Relaxed surfaces of Cu2B2SeS3 (C2)

Miller indices refer to the conventional cell with roughly a = 10.5 Å, b = 5.0 Å, c = 5.2 Å, beta = 118.4°. A slab's termination, or an adsorbate's site, needn't be the most stable one. Unless it was free, the lattice is the bulk crystal's, which may come from another functional.

A (11-1) slab (6 B, 6 Cu, 9 S and 3 Se atoms), relaxed in r2SCAN with the first 8 atoms held:
24
Lattice="5.7893 0 0 -1.4273 5.6813 0 0 0 23.4728" pbc="T T F"
S 2.633 3.275 10.65
B 0.758 2.765 10.816
Cu 2.809 5.514 10.808
Se 0.655 0.692 10.986
S -0.033 3.535 12.421
Cu 3.687 2.598 12.521
B 0.046 5.47 12.675
S 3.328 0.369 12.822
S 0.331 0.587 6.771
Se 3.031 3.578 7.329
Cu 0.905 2.549 7.584
B 3.37 5.577 7.746
Cu -0.154 5.587 8.713
S 3.518 0.719 8.843
B 3.658 2.665 9.085
S -0.291 3.311 9.278
S 0.438 0.349 14.213
B 2.934 5.471 14.388
Cu 0.399 2.622 14.619
Se 2.748 3.405 14.584
B 4.123 2.475 15.73
Cu 0.267 5.194 15.866
S 3.741 0.613 16.005
S -0.346 3.213 16.68

A (30-1) slab (14 B, 14 Cu, 21 S and 7 Se atoms), relaxed in r2SCAN:
56
Lattice="5.0133 0 0 0 13.8647 0 0 0 24.6872" pbc="T T F"
S 4.011 9.499 6.874
Se 4.194 12.648 7.021
S 3.487 5.734 7.194
Cu 4.705 3.94 7.533
S 3.845 1.881 7.555
Cu 4.731 7.539 7.604
B 4.794 10.861 7.7
B 4.875 0.407 8.013
Cu 2.636 8.973 8.689
S 1.484 0.442 8.822
Se 1.576 3.805 8.888
B 2.728 5.624 8.886
Cu 2.693 12.388 8.913
B 2.613 2.069 9.022
S 1.124 10.74 8.997
S 1.385 7.067 9.109
Cu 0.009 0.149 10.457
S 3.88 5.594 10.482
B 0.169 7.042 10.639
Se 4.097 8.834 10.621
S 3.614 1.923 10.685
Cu 0.044 3.667 10.685
B 0.188 10.583 10.699
S 3.889 12.058 10.828
S 1.383 10.581 12.202
Se 1.538 0 12.344
Cu 2.563 5.215 12.269
S 1.126 6.932 12.344
B 2.63 12.057 12.335
B 2.63 1.808 12.352
Cu 2.563 8.65 12.418
S 1.383 3.284 12.485
S 3.889 1.807 13.859
B 0.188 3.282 13.989
B 0.169 6.823 14.048
Cu 0.044 10.198 14.002
S 3.614 11.942 14.003
Se 4.097 5.031 14.066
S 3.88 8.271 14.206
Cu 0.009 13.716 14.231
S 1.385 6.797 15.578
S 1.124 3.125 15.69
B 2.613 11.795 15.665
Cu 2.693 1.477 15.774
B 2.728 8.241 15.801
Se 1.576 10.06 15.799
S 1.484 13.423 15.866
Cu 2.636 4.892 15.998
B 4.875 13.458 16.674
B 4.794 3.003 16.988
Cu 4.731 6.325 17.083
S 3.845 11.983 17.132
Cu 4.705 9.925 17.155
S 3.487 8.131 17.493
Se 4.194 1.217 17.667
S 4.011 4.366 17.813

A (11-1) slab (6 B, 6 Cu, 9 S and 3 Se atoms), relaxed in r2SCAN with the first 8 atoms held:
24
Lattice="5.7893 0 0 -1.4273 5.6813 0 0 0 23.4452" pbc="T T F"
S 3.586 0.778 10.65
Cu 0.089 5.522 10.75
B 3.665 2.713 10.904
S -0.27 3.293 11.051
S 2.633 3.275 12.46
B 0.758 2.765 12.625
Cu 2.809 5.514 12.617
Se 0.655 0.692 12.795
S -0.077 3.804 6.796
S 3.397 0.383 7.463
Cu 4.014 2.58 7.504
B 0.226 5.275 7.774
Cu 0.556 2.977 8.833
S 0.48 0.604 8.853
B 4.417 0.011 9.051
Se 2.84 3.621 9.243
S -0.038 3.549 14.207
B 0.108 5.471 14.477
S 3.364 0.444 14.641
Cu 3.547 2.873 14.613
B 3.125 5.12 15.695
Cu 0.944 2.431 15.863
S 0.484 0.217 16.03
Se 2.774 3.556 16.782

A (101) slab (12 B, 12 Cu, 18 S and 6 Se atoms), relaxed in r2SCAN:
48
Lattice="5.0133 0 0 0 13.6327 0 0 0 23.1386" pbc="T T F"
S 3.739 8.734 6.879
S 3.477 5.66 7.11
Se 4.228 12.589 7.065
S 3.849 2.65 7.542
Cu 2.927 10.691 7.556
Cu 2.798 0.686 7.665
B 2.946 7.356 7.668
B 2.825 4.136 7.971
Cu 4.866 9.423 8.801
S 1.234 4.039 8.872
Cu 4.867 5.827 8.909
B 0.016 12.715 8.921
S 1.053 0.772 8.98
B 0.089 2.409 9.009
Se 1.48 7.584 9.012
S 1.304 11.193 9.081
S 3.822 12.635 10.487
B 2.563 11.158 10.574
Cu 2.454 0.818 10.741
Cu 2.479 4.41 10.696
S 3.541 9.447 10.682
Se 4.026 2.609 10.774
B 2.524 7.787 10.799
S 3.764 6.272 10.869
B 0.017 6.192 12.339
S 1.258 7.707 12.27
Cu 4.986 9.569 12.442
Se 1.519 11.37 12.365
Cu 4.961 13.161 12.397
S 1.034 4.532 12.456
B 0.056 2.821 12.564
S 1.315 1.343 12.652
S 3.811 2.786 14.058
Se 3.986 6.395 14.126
B 2.596 11.57 14.129
B 2.523 1.264 14.218
Cu 2.36 8.152 14.229
S 3.56 13.207 14.158
Cu 2.36 4.556 14.338
S 3.741 9.94 14.267
B 0.318 9.843 15.168
B 0.44 6.623 15.47
Cu 0.291 13.293 15.474
Cu 0.42 3.288 15.583
S 1.342 11.329 15.597
S 0.97 8.319 16.028
Se 1.721 1.39 16.073
S 1.233 5.245 16.259

A (210) slab (14 B, 14 Cu, 21 S and 7 Se atoms), relaxed in r2SCAN with the first 24 atoms held:
56
Lattice="5.1158 0 0 0.1559 13.5964 0 0 0 24.6151" pbc="T T F"
Cu 1.469 5.37 10.511
S 2.714 7.246 10.456
Cu 1.323 2.076 10.626
S 2.961 3.658 10.626
S 2.466 10.458 10.629
B 1.444 12.117 10.622
B 1.504 8.76 10.668
Se 2.636 0.101 10.773
S 0.234 12.195 12.149
Cu 4.105 10.32 12.204
S 4.946 1.812 12.322
B 3.924 3.47 12.315
Cu 3.958 7.026 12.319
S 0.481 8.608 12.319
B 3.984 0.113 12.361
Se 0.156 5.051 12.466
S 2.714 3.549 13.842
Cu 1.469 1.673 13.897
S 2.466 6.762 14.015
B 1.444 8.42 14.008
Cu 1.479 11.976 14.013
S 3.117 13.557 14.012
B 1.504 5.063 14.054
Se 2.792 10.001 14.159
S 2.649 11.136 6.798
S 2.306 0.553 7.163
S 3.086 7.266 7.179
Se 2.734 3.641 7.335
Cu 1.985 9.159 7.476
Cu 1.627 5.686 7.694
B 1.852 12.454 7.676
B 1.605 2.102 7.891
Cu 3.93 0.334 8.785
S 0.038 2.22 8.806
Cu 3.79 10.653 8.753
S 4.961 5.487 8.927
B 3.872 7.164 8.856
S 0.491 12.272 8.943
B 4.017 3.85 8.983
Se 0.161 8.755 9.019
S 0.236 8.482 15.577
S 0.534 4.927 15.71
S 5.13 11.721 15.735
B 4.117 13.32 15.676
Se 0.094 1.446 15.837
Cu 3.888 3.46 15.791
Cu 3.916 6.69 15.823
B 4.088 10.014 15.819
B 1.78 1.464 16.805
Cu 1.851 11.577 16.948
B 1.884 4.683 16.98
Cu 1.942 8.157 17.038
S 2.914 13.545 17.179
S 3.247 9.922 17.473
S 2.468 3.011 17.557
Se 2.746 6.133 17.912
